Relaxed point defects in MgGa2Se4 (R-3m)

Each is one defect in a periodic cell, named by the atoms that it adds and removes. Nearby atoms may have rearranged, and its site needn't be the most stable one. Unless it was free, the lattice is the bulk crystal's, which may come from another functional.

One Se vacancy (Ga14Mg7Se27, charge +2), relaxed in r2SCAN+rVV10:
48
Lattice="-9.7122 -3.3644 0 -7.7698 6.7288 0 -1.9424 -1.1215 -12.8594" pbc="T T T"
Mg -11.517 -4.378 -12.582
Mg -5.964 -1.029 -12.591
Mg -11.629 2.097 -12.608
Se -15.536 0.012 -11.478
Se -13.578 3.368 -11.494
Se -11.654 -0.124 -11.388
Se -3.885 0.007 -11.423
Se -7.89 0.084 -11.381
Se -9.708 3.409 -11.435
Se -9.591 -3.303 -11.337
Ga -15.533 0.024 -9.17
Ga -13.573 3.378 -9.165
Ga -11.654 -0.009 -9.082
Ga -7.786 0.035 -9.074
Ga -3.958 0.042 -9.091
Ga -9.716 3.324 -9.101
Ga -9.615 -3.302 -9.025
Se -13.623 -1.101 -8.039
Se -9.713 -1.082 -7.969
Se -5.856 -1.137 -8.046
Se -15.479 2.232 -8.04
Se -11.673 2.252 -8.049
Se -7.753 2.283 -8.041
Se -9.72 5.629 -7.995
Ga -9.713 5.577 -5.184
Se -9.698 3.175 -4.958
Se -9.577 -3.296 -4.919
Se -4.017 0.048 -4.914
Se -11.642 -0.003 -4.782
Se -13.604 3.338 -4.793
Se -5.809 3.341 -4.773
Se -7.755 -0.021 -4.746
Ga -5.843 -1.191 -3.687
Ga -9.734 -1.116 -3.69
Ga -15.541 2.191 -3.703
Ga -11.676 2.25 -3.716
Ga -7.736 2.225 -3.696
Ga -3.846 2.234 -3.704
Se -9.762 -1.207 -1.376
Se -5.751 -1.099 -1.379
Se -15.658 2.247 -1.394
Se -3.833 2.157 -1.394
Se -7.824 2.312 -1.386
Se -11.588 2.354 -1.412
Mg -7.777 -0.006 -0.042
Mg -11.664 0.055 -0.027
Mg -13.627 3.346 -0.039
Mg -5.795 3.361 -0.03

One Se vacancy (Ga14Mg7Se27, charge -2), loosely relaxed in r2SCAN+rVV10:
48
Lattice="-9.7122 -3.3644 0 -7.7698 6.7288 0 -1.9424 -1.1215 -12.8594" pbc="T T T"
Mg -11.635 -4.437 -12.83
Mg -13.582 -1.102 -12.829
Mg -9.703 -1.086 -12.828
Mg -5.807 -1.08 -12.817
Mg -15.536 2.258 -12.841
Mg -11.638 2.326 -12.766
Mg -7.774 2.326 -12.775
Se -9.652 -3.328 -11.482
Se -11.648 0.04 -11.456
Se -3.885 0.027 -11.45
Se -7.778 0.051 -11.455
Se -15.497 0.008 -11.43
Se -13.614 3.399 -11.441
Se -9.701 3.482 -11.397
Ga -3.793 -0.504 -9.106
Ga -15.507 -0.182 -9.078
Ga -11.665 -0.02 -9.101
Ga -7.933 0.019 -9.112
Ga -17.591 2.865 -9.148
Ga -13.572 3.286 -9.094
Ga -9.712 4.324 -9.137
Se -9.787 -1.31 -8.161
Se -7.922 2.356 -8.163
Se -13.523 -1.363 -8.144
Se -6.014 -1.174 -8.095
Se -15.428 2.084 -8.071
Se -11.566 2.29 -8.148
Se -9.706 -3.371 -4.831
Se -11.654 0.01 -4.822
Se -7.768 0.026 -4.808
Se -3.872 0.002 -4.822
Se -13.575 3.375 -4.832
Se -9.707 3.373 -4.821
Se -5.825 3.353 -4.817
Ga -9.717 -1.123 -3.741
Ga -5.829 -1.119 -3.73
Ga -15.522 2.237 -3.748
Ga -11.655 2.245 -3.719
Ga -3.88 2.241 -3.72
Ga -7.773 2.26 -3.698
Ga -9.716 5.602 -3.719
Se -9.702 -1.084 -1.44
Se -5.814 -1.09 -1.428
Se -15.532 2.275 -1.449
Se -11.629 2.274 -1.413
Se -7.769 2.295 -1.39
Se -3.9 2.282 -1.416
Se -9.706 5.646 -1.427

One Se vacancy (Ga14Mg7Se27, charge +1, atomic moments summing to 0.7 μB), relaxed in r2SCAN+rVV10:
48
Lattice="-9.7122 -3.3644 0 -7.7698 6.7288 0 -1.9424 -1.1215 -12.8594" pbc="T T T"
Mg -11.5 -4.371 -12.609
Mg -5.992 -1.032 -12.619
Mg -11.633 2.064 -12.631
Se -15.533 0.012 -11.453
Se -3.899 -0.004 -11.463
Se -13.563 3.367 -11.491
Se -9.717 3.396 -11.485
Se -9.575 -3.295 -11.356
Se -11.655 -0.137 -11.368
Se -7.89 0.088 -11.363
Ga -9.715 3.326 -9.156
Ga -13.577 3.378 -9.16
Ga -15.53 0.024 -9.146
Ga -11.648 -0.011 -9.062
Ga -7.789 0.025 -9.055
Ga -3.946 0.029 -9.134
Ga -9.634 -3.305 -9.049
Se -11.664 2.259 -8.059
Se -9.721 5.611 -8.115
Se -13.62 -1.122 -8.042
Se -5.845 -1.134 -8.047
Se -15.49 2.243 -8.036
Se -7.766 2.287 -8.047
Se -9.714 -1.097 -7.949
Ga -9.73 5.607 -5.213
Se -9.471 -3.242 -4.867
Se -4.15 0.111 -4.861
Se -9.682 3.076 -4.925
Se -13.528 3.34 -4.751
Se -11.674 -0.052 -4.746
Se -7.786 -0.024 -4.731
Se -5.834 3.406 -4.744
Ga -5.87 -1.16 -3.689
Ga -9.722 -1.122 -3.691
Ga -11.613 2.21 -3.716
Ga -7.752 2.223 -3.705
Ga -3.922 2.239 -3.703
Ga -15.503 2.26 -3.693
Se -9.762 -1.19 -1.368
Se -5.764 -1.116 -1.368
Se -15.631 2.25 -1.376
Se -3.84 2.166 -1.384
Se -11.585 2.333 -1.398
Se -7.802 2.311 -1.382
Mg -7.772 0.003 -0.053
Mg -11.668 0.051 -0.026
Mg -13.614 3.34 -0.035
Mg -5.782 3.36 -0.032

One Se vacancy (Ga14Mg7Se27, charge -1, atomic moments summing to 0.6 μB), loosely relaxed in r2SCAN+rVV10:
48
Lattice="-9.7122 -3.3644 0 -7.7698 6.7288 0 -1.9424 -1.1215 -12.8594" pbc="T T T"
Mg -13.573 -1.101 -12.853
Mg -9.718 -1.089 -12.85
Mg -5.82 -1.113 -12.824
Mg -15.539 2.231 -12.848
Mg -11.653 2.301 -12.805
Mg -7.765 2.289 -12.808
Se -9.682 -3.352 -11.454
Se -11.649 0.034 -11.456
Se -7.779 0.026 -11.452
Se -3.866 0.002 -11.452
Se -15.501 -0.016 -11.435
Se -13.621 3.379 -11.44
Se -9.703 3.437 -11.425
Ga -9.705 4.145 -9.151
Ga -9.79 -3.691 -9.126
Ga -3.808 -0.317 -9.121
Ga -15.524 -0.138 -9.097
Ga -11.639 0.025 -9.119
Ga -7.888 0.038 -9.123
Ga -13.589 3.314 -9.105
Se -13.519 -1.278 -8.121
Se -9.769 -1.251 -8.113
Se -5.938 -1.139 -8.077
Se -11.581 2.329 -8.119
Se -7.9 2.358 -8.124
Se -15.469 2.116 -8.049
Se -9.713 -3.376 -4.823
Se -11.655 0 -4.811
Se -7.766 0.016 -4.805
Se -3.884 -0.004 -4.803
Se -5.82 3.347 -4.808
Se -13.582 3.371 -4.827
Se -9.709 3.369 -4.827
Ga -15.527 2.233 -3.751
Ga -9.714 -1.127 -3.74
Ga -5.839 -1.13 -3.718
Ga -11.655 2.242 -3.729
Ga -3.88 2.235 -3.709
Ga -7.776 2.254 -3.709
Ga -9.721 5.593 -3.725
Se -9.705 -1.11 -1.433
Se -5.829 -1.107 -1.408
Se -15.526 2.248 -1.447
Se -11.638 2.261 -1.421
Se -7.773 2.281 -1.399
Se -3.887 2.256 -1.4
Se -9.721 5.627 -1.428
Mg -17.464 3.364 -0.021

One Mg vacancy (Ga14Mg6Se28, charge -2), relaxed in r2SCAN+rVV10:
48
Lattice="-9.7122 -3.3644 0 -7.7698 6.7288 0 -1.9424 -1.1215 -12.8594" pbc="T T T"
Mg -9.745 -1.215 -12.856
Mg -7.836 2.324 -12.854
Se -9.811 -3.435 -11.464
Se -3.754 -0.067 -11.476
Se -15.498 -0.04 -11.462
Se -7.771 0.011 -11.487
Se -11.639 0.052 -11.463
Se -13.643 3.367 -11.466
Se -9.715 3.511 -11.477
Ga -9.699 -3.345 -9.195
Ga -15.531 0.015 -9.157
Ga -11.66 0.029 -9.157
Ga -7.771 0.024 -9.179
Ga -3.889 0.024 -9.207
Ga -13.6 3.381 -9.161
Ga -9.72 3.374 -9.208
Se -13.597 -1.099 -8.068
Se -9.717 -1.091 -8.082
Se -5.847 -1.109 -8.083
Se -15.534 2.249 -8.064
Se -11.672 2.262 -8.064
Se -7.77 2.256 -8.082
Se -9.72 5.617 -8.062
Se -9.7 -3.38 -4.8
Se -11.653 -0.012 -4.779
Se -7.751 -0.022 -4.796
Se -3.893 -0.008 -4.796
Se -13.58 3.349 -4.789
Se -9.708 3.329 -4.781
Se -5.829 3.34 -4.798
Ga -9.705 -1.136 -3.655
Ga -5.824 -1.146 -3.703
Ga -15.532 2.214 -3.654
Ga -11.658 2.22 -3.684
Ga -7.765 2.211 -3.706
Ga -3.895 2.229 -3.708
Ga -9.726 5.585 -3.67
Se -9.708 -1.268 -1.386
Se -5.779 -1.121 -1.397
Se -11.65 2.232 -1.376
Se -7.784 2.191 -1.399
Se -15.667 2.311 -1.386
Se -3.924 2.284 -1.402
Se -9.611 5.677 -1.402
Mg -11.587 -0.08 -0.009
Mg -3.79 0.026 0.001
Mg -13.687 3.34 -0.007
Mg -9.677 3.459 -0.006

One Mg vacancy (Ga14Mg6Se28, charge -1, atomic moments summing to 0.7 μB), relaxed in r2SCAN+rVV10:
48
Lattice="-9.7122 -3.3644 0 -7.7698 6.7288 0 -1.9424 -1.1215 -12.8594" pbc="T T T"
Mg -7.836 2.339 -12.851
Mg -9.695 -1.229 -12.832
Se -9.845 -3.488 -11.464
Se -15.498 -0.062 -11.466
Se -3.74 -0.121 -11.473
Se -11.626 0.022 -11.48
Se -7.775 0.021 -11.474
Se -13.66 3.363 -11.461
Se -9.759 3.471 -11.451
Ga -9.696 -3.353 -9.188
Ga -15.54 0.007 -9.152
Ga -11.661 0.011 -9.161
Ga -7.774 0.015 -9.16
Ga -3.896 0.002 -9.189
Ga -9.72 3.376 -9.155
Ga -13.601 3.373 -9.15
Se -13.602 -1.117 -8.083
Se -9.721 -1.105 -8.083
Se -5.85 -1.12 -8.072
Se -15.537 2.238 -8.068
Se -11.675 2.241 -8.065
Se -7.774 2.248 -8.07
Se -9.724 5.612 -8.053
Se -9.698 -3.371 -4.81
Se -11.649 -0.004 -4.792
Se -7.749 0 -4.796
Se -3.889 0.003 -4.793
Se -9.704 3.344 -4.78
Se -13.576 3.361 -4.795
Se -5.822 3.358 -4.782
Ga -9.705 -1.135 -3.708
Ga -5.823 -1.134 -3.714
Ga -15.527 2.238 -3.674
Ga -11.653 2.229 -3.701
Ga -7.762 2.23 -3.702
Ga -3.884 2.236 -3.712
Ga -9.727 5.593 -3.677
Se -9.664 -1.229 -1.413
Se -5.763 -1.12 -1.402
Se -11.648 2.221 -1.388
Se -7.798 2.22 -1.383
Se -3.924 2.304 -1.398
Se -15.683 2.363 -1.39
Se -9.578 5.73 -1.401
Mg -11.587 -0.097 -0.013
Mg -3.805 0.026 -0.001
Mg -13.675 3.338 -0.004
Mg -9.728 3.471 -0.031

One Ga vacancy (Ga13Mg7Se28, charge -3), relaxed in r2SCAN+rVV10:
48
Lattice="-9.7122 -3.3644 0 -7.7698 6.7288 0 -1.9424 -1.1215 -12.8594" pbc="T T T"
Se -7.713 -0.03 -11.455
Se -11.646 0.072 -11.464
Se -9.76 -3.38 -11.443
Se -15.53 0.008 -11.438
Se -3.874 0.019 -11.39
Se -13.602 3.371 -11.415
Se -9.697 3.358 -11.391
Ga -11.661 0.035 -9.164
Ga -7.771 0.016 -9.156
Ga -9.727 -3.35 -9.141
Ga -15.538 0.016 -9.133
Ga -3.89 0.024 -9.093
Ga -13.606 3.372 -9.121
Ga -9.705 3.38 -9.094
Se -9.729 -1.099 -8.065
Se -13.596 -1.076 -8.031
Se -5.851 -1.116 -8.028
Se -15.566 2.25 -8.032
Se -7.752 2.242 -8.026
Se -11.67 2.254 -8.023
Se -9.721 5.624 -8.006
Se -9.639 -3.352 -4.794
Se -3.958 0.033 -4.818
Se -9.703 3.23 -4.848
Se -11.679 -0.069 -4.722
Se -7.764 -0.036 -4.72
Se -13.532 3.335 -4.725
Se -5.848 3.397 -4.719
Ga -9.705 -1.233 -3.738
Ga -5.749 -1.095 -3.747
Ga -3.935 2.133 -3.733
Ga -11.543 2.221 -3.74
Ga -7.851 2.246 -3.75
Ga -15.59 2.304 -3.722
Se -9.704 5.611 -1.536
Se -9.696 -1.125 -1.39
Se -5.828 -1.11 -1.397
Se -11.643 2.221 -1.395
Se -7.773 2.234 -1.401
Se -15.52 2.256 -1.377
Se -3.907 2.253 -1.386
Mg -3.74 -0.069 -0.134
Mg -9.709 3.523 -0.139
Mg -7.899 6.649 -0.119
Mg -11.636 -0.013 -0.026
Mg -7.765 0.003 -0.016
Mg -13.585 3.387 -0.027
Mg -5.843 3.362 -0.02

One Ga vacancy (Ga13Mg7Se28, charge -2, atomic moments summing to 0.7 μB), relaxed in r2SCAN+rVV10:
48
Lattice="-9.7122 -3.3644 0 -7.7698 6.7288 0 -1.9424 -1.1215 -12.8594" pbc="T T T"
Mg -9.723 -1.113 -12.858
Se -7.732 -0.048 -11.454
Se -9.761 -3.379 -11.439
Se -15.539 -0.005 -11.447
Se -11.658 0.044 -11.449
Se -3.883 -0.011 -11.416
Se -13.638 3.333 -11.404
Se -9.685 3.326 -11.397
Ga -9.733 -3.353 -9.131
Ga -15.544 0.011 -9.136
Ga -11.66 0.022 -9.143
Ga -7.775 0.01 -9.147
Ga -3.896 -0.006 -9.105
Ga -13.6 3.372 -9.099
Ga -9.714 3.383 -9.088
Se -13.603 -1.108 -8.055
Se -9.726 -1.106 -8.055
Se -5.856 -1.121 -8.021
Se -15.563 2.247 -8.043
Se -11.668 2.249 -8.017
Se -7.767 2.241 -8.038
Se -9.728 5.618 -8.006
Se -9.648 -3.347 -4.806
Se -3.923 0.018 -4.81
Se -9.695 3.298 -4.834
Se -11.665 -0.044 -4.718
Se -7.762 -0.007 -4.731
Se -13.531 3.362 -4.73
Se -5.839 3.405 -4.725
Ga -9.692 -1.224 -3.761
Ga -5.749 -1.073 -3.758
Ga -3.926 2.139 -3.766
Ga -11.537 2.252 -3.76
Ga -7.849 2.27 -3.77
Ga -15.583 2.318 -3.75
Se -9.677 5.651 -1.584
Se -9.712 -1.133 -1.402
Se -5.839 -1.086 -1.402
Se -15.507 2.225 -1.399
Se -3.847 2.212 -1.408
Se -11.627 2.278 -1.404
Se -7.812 2.3 -1.406
Mg -3.782 -0.11 -0.073
Mg -7.84 6.635 -0.067
Mg -11.634 0.004 -0.013
Mg -5.814 3.321 -0.022
Mg -13.619 3.384 -0.031
Mg -9.731 3.509 -0.03

One interstitial Se atom (Ga14Mg7Se29, charge -2), loosely relaxed in r2SCAN+rVV10:
50
Lattice="-9.7122 -3.3644 0 -7.7698 6.7288 0 -1.9424 -1.1215 -12.8594" pbc="T T T"
Mg -13.644 -1.166 -12.848
Mg -5.813 -1.114 -12.836
Mg -11.684 2.257 -12.819
Mg -7.806 2.298 -12.837
Mg -9.724 5.576 -12.809
Se -9.612 -3.376 -11.542
Se -11.688 -0.087 -11.531
Se -15.541 0 -11.452
Se -7.82 0.069 -11.512
Se -3.934 -0.02 -11.406
Se -13.575 3.355 -11.413
Se -9.747 3.405 -11.41
Ga -9.231 -3.327 -9.248
Ga -11.732 -0.496 -9.229
Ga -8.102 0.373 -9.215
Ga -4.54 -0.16 -9.141
Ga -15.532 0.011 -9.106
Ga -13.093 2.893 -9.147
Ga -9.647 3.927 -9.103
Se -9.656 -1.193 -8.229
Se -13.735 -1.367 -8.142
Se -11.469 1.518 -8.099
Se -15.204 2.237 -8.109
Se -7.912 2.539 -8.131
Se -11.744 4.528 -8.032
Se -9.072 5.952 -8.015
Se -6.5 -0.602 -7.863
Se -9.731 3.383 -4.852
Se -9.677 -3.349 -4.818
Se -11.647 -0.03 -4.799
Se -7.812 0.019 -4.763
Se -3.879 0.014 -4.84
Se -13.594 3.381 -4.848
Se -5.835 3.368 -4.82
Ga -5.824 -1.106 -3.754
Ga -11.666 2.24 -3.766
Ga -9.706 5.622 -3.761
Ga -9.725 -1.148 -3.681
Ga -15.529 2.249 -3.737
Ga -3.899 2.239 -3.736
Ga -7.809 2.274 -3.729
Se -11.635 2.204 -1.457
Se -9.72 5.607 -1.453
Se -9.736 -1.164 -1.382
Se -5.809 -1.122 -1.444
Se -3.937 2.24 -1.433
Se -15.53 2.264 -1.433
Se -7.797 2.271 -1.423
Mg -7.771 0.001 -0.026
Mg -13.532 3.342 -0.019

One interstitial Se atom (Ga14Mg7Se29, charge -1, atomic moments summing to 0.7 μB), loosely relaxed in r2SCAN+rVV10:
50
Lattice="-9.7122 -3.3644 0 -7.7698 6.7288 0 -1.9424 -1.1215 -12.8594" pbc="T T T"
Mg -5.805 -1.134 -12.842
Mg -7.8 2.251 -12.838
Mg -9.732 5.578 -12.817
Se -11.633 -0.077 -11.571
Se -9.635 -3.393 -11.541
Se -15.528 -0.034 -11.458
Se -7.793 0.006 -11.495
Se -13.588 3.321 -11.452
Se -3.911 -0.027 -11.393
Se -9.768 3.377 -11.448
Ga -11.534 -0.278 -9.281
Ga -9.41 -3.368 -9.242
Ga -7.935 0.276 -9.204
Ga -13.302 2.992 -9.176
Ga -15.51 -0.006 -9.131
Ga -3.941 -0.02 -9.057
Ga -9.852 3.617 -9.112
Se -9.586 -1.186 -8.159
Se -11.395 1.817 -8.173
Se -9.395 5.841 -8.154
Se -13.515 -1.108 -8.128
Se -15.349 2.229 -8.085
Se -7.888 2.525 -8.135
Se -12.256 4.649 -7.829
Se -6.181 -0.017 -7.689
Se -9.704 -3.408 -4.82
Se -11.666 -0.054 -4.815
Se -7.829 -0.031 -4.765
Se -3.888 -0.01 -4.816
Se -13.627 3.327 -4.816
Se -9.746 3.346 -4.848
Se -5.842 3.326 -4.834
Ga -5.84 -1.148 -3.754
Ga -11.677 2.201 -3.76
Ga -9.728 5.579 -3.751
Ga -9.749 -1.183 -3.707
Ga -15.557 2.19 -3.725
Ga -7.81 2.232 -3.749
Ga -3.91 2.217 -3.73
Se -11.64 2.18 -1.453
Se -9.734 -1.184 -1.408
Se -5.794 -1.161 -1.443
Se -15.556 2.22 -1.418
Se -7.78 2.233 -1.443
Se -3.921 2.219 -1.422
Se -9.721 5.591 -1.443
Mg -7.749 -0.037 -0.079
Mg -11.677 -0.065 -0.002
Mg -13.562 3.302 -0.042
Mg -9.721 3.357 -0.022

One interstitial Mg atom (Ga14Mg8Se28, charge +2), relaxed in r2SCAN+rVV10:
50
Lattice="-9.7122 -3.3644 0 -7.7698 6.7288 0 -1.9424 -1.1215 -12.8594" pbc="T T T"
Mg -5.913 -1.153 -12.808
Mg -13.662 -1.057 -12.815
Mg -9.698 -1.038 -12.82
Mg -11.675 2.155 -12.812
Mg -7.707 2.177 -12.819
Mg -15.46 2.275 -12.819
Se -9.558 -3.258 -11.351
Se -11.675 -0.052 -11.387
Se -7.777 0.003 -11.36
Se -15.582 0.064 -11.397
Se -9.703 3.203 -11.369
Se -13.537 3.367 -11.389
Se -4.074 0.104 -11.34
Mg -9.731 5.637 -11.03
Ga -15.56 0.048 -9.087
Ga -11.667 0.006 -9.076
Ga -13.581 3.373 -9.078
Ga -9.577 -3.254 -9.012
Ga -7.773 0.02 -9.047
Ga -4.054 0.103 -9
Ga -9.716 3.211 -9.03
Se -9.733 5.623 -8.196
Se -13.633 -1.055 -7.968
Se -11.684 2.225 -7.961
Se -7.745 2.248 -7.959
Se -15.514 2.262 -7.955
Se -9.726 -1.069 -7.942
Se -5.878 -1.143 -7.946
Se -11.689 -0.002 -4.81
Se -7.745 0.014 -4.807
Se -3.916 -0.019 -4.814
Se -9.698 3.311 -4.827
Se -5.801 3.302 -4.802
Se -13.553 3.386 -4.824
Se -9.698 -3.383 -4.579
Ga -15.386 2.146 -3.769
Ga -9.843 5.501 -3.761
Ga -5.847 -1.131 -3.691
Ga -9.718 -0.979 -3.748
Ga -11.654 2.227 -3.724
Ga -7.76 2.232 -3.693
Ga -3.876 2.196 -3.686
Mg -9.705 -3.397 -1.666
Se -5.893 -1.124 -1.379
Se -9.727 -0.955 -1.409
Se -15.354 2.137 -1.431
Se -11.655 2.238 -1.41
Se -3.847 2.177 -1.374
Se -7.754 2.294 -1.382
Se -9.88 5.494 -1.422

One interstitial Ga atom (Ga15Mg7Se28, charge +3), relaxed in r2SCAN+rVV10:
50
Lattice="-9.7122 -3.3644 0 -7.7698 6.7288 0 -1.9424 -1.1215 -12.8594" pbc="T T T"
Mg -13.62 -1.042 -12.853
Mg -11.726 2.18 -12.85
Mg -7.708 2.168 -12.856
Se -15.565 0.008 -11.398
Se -11.639 -0.013 -11.388
Se -13.601 3.376 -11.392
Se -9.632 -3.298 -11.33
Se -7.756 -0.001 -11.349
Se -3.976 0.052 -11.327
Se -9.723 3.295 -11.34
Ga -9.716 5.633 -10.976
Ga -15.565 0.05 -9.088
Ga -11.672 -0.007 -9.077
Ga -13.58 3.373 -9.081
Ga -9.527 -3.229 -8.958
Ga -7.769 0.017 -9.032
Ga -4.088 0.116 -8.955
Ga -9.717 3.162 -8.97
Se -9.723 5.627 -8.3
Se -13.639 -1.05 -7.956
Se -5.885 -1.152 -7.924
Se -9.725 -1.056 -7.918
Se -11.701 2.212 -7.949
Se -7.734 2.24 -7.936
Se -15.497 2.251 -7.935
Se -11.687 -0.005 -4.815
Se -7.748 0.028 -4.797
Se -3.919 -0.02 -4.807
Se -9.696 3.32 -4.83
Se -5.792 3.301 -4.791
Se -13.565 3.393 -4.827
Se -9.697 -3.381 -4.584
Ga -9.719 -0.979 -3.757
Ga -15.389 2.149 -3.773
Ga -11.66 2.232 -3.754
Ga -9.841 5.507 -3.768
Ga -5.856 -1.129 -3.693
Ga -7.758 2.247 -3.691
Ga -3.865 2.193 -3.684
Mg -9.705 -3.387 -1.677
Se -5.9 -1.146 -1.374
Se -9.714 -0.95 -1.411
Se -15.369 2.128 -1.428
Se -11.662 2.238 -1.438
Se -3.834 2.182 -1.366
Se -7.774 2.313 -1.372
Se -9.879 5.505 -1.423
Mg -3.977 -0.041 -0.004
Mg -7.746 0.099 -0.006
Mg -13.529 3.346 0.001

One interstitial Ga atom (Ga15Mg7Se28, charge +1), relaxed in r2SCAN+rVV10:
50
Lattice="-9.7122 -3.3644 0 -7.7698 6.7288 0 -1.9424 -1.1215 -12.8594" pbc="T T T"
Se -9.722 -3.374 -11.469
Se -15.557 -0.02 -11.451
Se -11.676 -0.027 -11.475
Se -7.816 -0.004 -11.475
Se -3.909 -0.015 -11.497
Se -13.62 3.346 -11.501
Se -9.731 3.361 -11.485
Ga -9.654 -3.354 -9.172
Ga -11.681 -0.08 -9.178
Ga -7.865 0.039 -9.176
Ga -3.904 0.023 -9.207
Ga -13.633 3.325 -9.212
Ga -9.705 3.332 -9.192
Ga -15.563 -0.01 -9.149
Se -5.867 -1.134 -8.153
Se -13.628 -1.147 -8.073
Se -9.749 -1.134 -8.06
Se -15.535 2.231 -8.059
Se -11.685 2.201 -8.132
Se -7.803 2.245 -8.053
Se -9.719 5.603 -8.144
Ga -11.708 4.479 -6.437
Se -9.771 -3.382 -4.838
Se -11.668 -0.005 -4.826
Se -7.786 -0.028 -4.836
Se -5.839 3.342 -4.83
Se -3.917 0.012 -4.749
Se -13.644 3.333 -4.747
Se -9.73 3.345 -4.747
Ga -9.738 -1.142 -3.745
Ga -5.894 -1.125 -3.691
Ga -15.661 2.199 -3.719
Ga -11.68 2.186 -3.686
Ga -7.735 2.183 -3.715
Ga -3.903 2.302 -3.707
Ga -9.731 5.611 -3.686
Se -5.861 -1.151 -1.401
Se -9.746 -1.135 -1.442
Se -15.582 2.218 -1.422
Se -11.681 2.227 -1.396
Se -7.777 2.212 -1.415
Se -3.914 2.237 -1.411
Se -9.742 5.59 -1.395
Mg -11.678 -0.015 -0.015
Mg -7.806 -0.029 -0.026
Mg -3.925 -0.009 -0.017
Mg -0.018 -0.001 -0.025
Mg -13.633 3.33 -0.008
Mg -9.722 3.34 -0.016
Mg -5.846 3.359 0

One interstitial Ga atom (Ga15Mg7Se28, charge +2, atomic moments summing to 0.6 μB), relaxed in r2SCAN+rVV10:
50
Lattice="-9.7122 -3.3644 0 -7.7698 6.7288 0 -1.9424 -1.1215 -12.8594" pbc="T T T"
Mg -5.905 -1.154 -12.849
Mg -13.62 -1.056 -12.841
Mg -9.697 -1.04 -12.849
Mg -15.483 2.231 -12.844
Mg -11.714 2.194 -12.836
Mg -7.72 2.183 -12.843
Se -15.561 0.011 -11.399
Se -11.646 -0.009 -11.39
Se -7.769 0.002 -11.361
Se -13.596 3.375 -11.396
Se -9.634 -3.297 -11.325
Se -3.993 0.059 -11.324
Se -9.717 3.317 -11.348
Ga -9.73 5.652 -10.928
Ga -15.543 0.043 -9.08
Ga -11.684 -0.024 -9.07
Ga -13.555 3.356 -9.073
Ga -7.802 -0.008 -9.038
Ga -9.683 3.159 -8.953
Ga -9.515 -3.266 -8.918
Ga -4.126 0.094 -8.903
Se -9.724 5.626 -8.308
Se -11.678 2.196 -7.956
Se -5.98 -1.187 -7.914
Se -13.639 -1.011 -7.938
Se -9.745 -1.04 -7.917
Se -15.438 2.231 -7.93
Se -7.69 2.206 -7.947
Se -9.698 3.312 -4.853
Se -11.698 0.004 -4.826
Se -7.728 0.036 -4.81
Se -3.919 -0.012 -4.826
Se -5.802 3.302 -4.807
Se -13.551 3.397 -4.843
Se -9.696 -3.381 -4.592
Ga -9.713 -0.963 -3.779
Ga -15.386 2.159 -3.794
Ga -11.656 2.238 -3.752
Ga -9.841 5.508 -3.789
Ga -5.848 -1.127 -3.699
Ga -3.873 2.203 -3.696
Ga -7.763 2.256 -3.694
Mg -9.704 -3.377 -1.664
Se -5.891 -1.138 -1.378
Se -9.717 -0.94 -1.433
Se -15.369 2.131 -1.447
Se -11.66 2.239 -1.433
Se -3.845 2.19 -1.376
Se -7.774 2.303 -1.372
Se -9.876 5.507 -1.442

Se in place of one Mg atom (Ga14Mg6Se29, charge -2), relaxed in r2SCAN+rVV10:
49
Lattice="-9.7122 -3.3644 0 -7.7698 6.7288 0 -1.9424 -1.1215 -12.8594" pbc="T T T"
Mg -5.838 -1.081 -12.756
Mg -11.555 2.239 -12.781
Mg -13.64 -1.246 -12.701
Mg -9.668 -1.204 -12.744
Mg -15.495 2.215 -12.673
Mg -7.786 2.277 -12.738
Se -9.688 3.489 -11.465
Se -9.759 -3.454 -11.411
Se -3.764 -0.134 -11.45
Se -11.648 -0.041 -11.423
Se -7.773 0.013 -11.376
Se -13.552 3.36 -11.385
Se -15.511 -0.042 -11.305
Ga -3.872 -0.041 -9.164
Ga -9.691 3.287 -9.186
Ga -9.694 -3.406 -9.129
Ga -11.628 -0.055 -9.104
Ga -7.75 -0.026 -9.063
Ga -13.589 3.329 -9.067
Ga -15.506 -0.059 -8.99
Se -9.722 5.522 -8.054
Se -13.534 -1.191 -7.991
Se -9.695 -1.151 -8.017
Se -5.813 -1.151 -8.018
Se -15.526 2.222 -7.971
Se -11.651 2.179 -8.045
Se -7.785 2.203 -7.981
Se -10.367 -3.041 -5.157
Se -13.198 3.61 -4.885
Se -7.822 -0.017 -4.765
Se -4.084 0.125 -4.77
Se -11.806 0.225 -4.769
Se -5.863 3.32 -4.82
Se -9.613 3.356 -4.76
Ga -15.646 2.661 -4.04
Ga -9.91 -1.04 -3.918
Ga -9.912 5.668 -3.879
Ga -5.889 -1.087 -3.663
Ga -7.697 2.262 -3.693
Ga -3.973 2.353 -3.694
Ga -11.597 2.376 -3.625
Se -9.729 -1.068 -1.54
Se -15.054 2.06 -1.517
Se -9.993 5.498 -1.537
Se -7.712 2.196 -1.358
Se -3.902 2.24 -1.358
Se -17.237 3.168 -1.417
Se -5.843 -1.192 -1.332
Se -11.504 2.132 -1.309
